Relaxed crystal structures

Mg3SnO (Pm-3m), relaxed in r2SCAN:
{"group": "Pm-3m", "cell": {"a": 4.343}, "sites": [["Mg", "3c", 0, 0.5, 0.5], ["Sn", "1a", 0, 0, 0], ["O", "1b", 0.5, 0.5, 0.5]]}
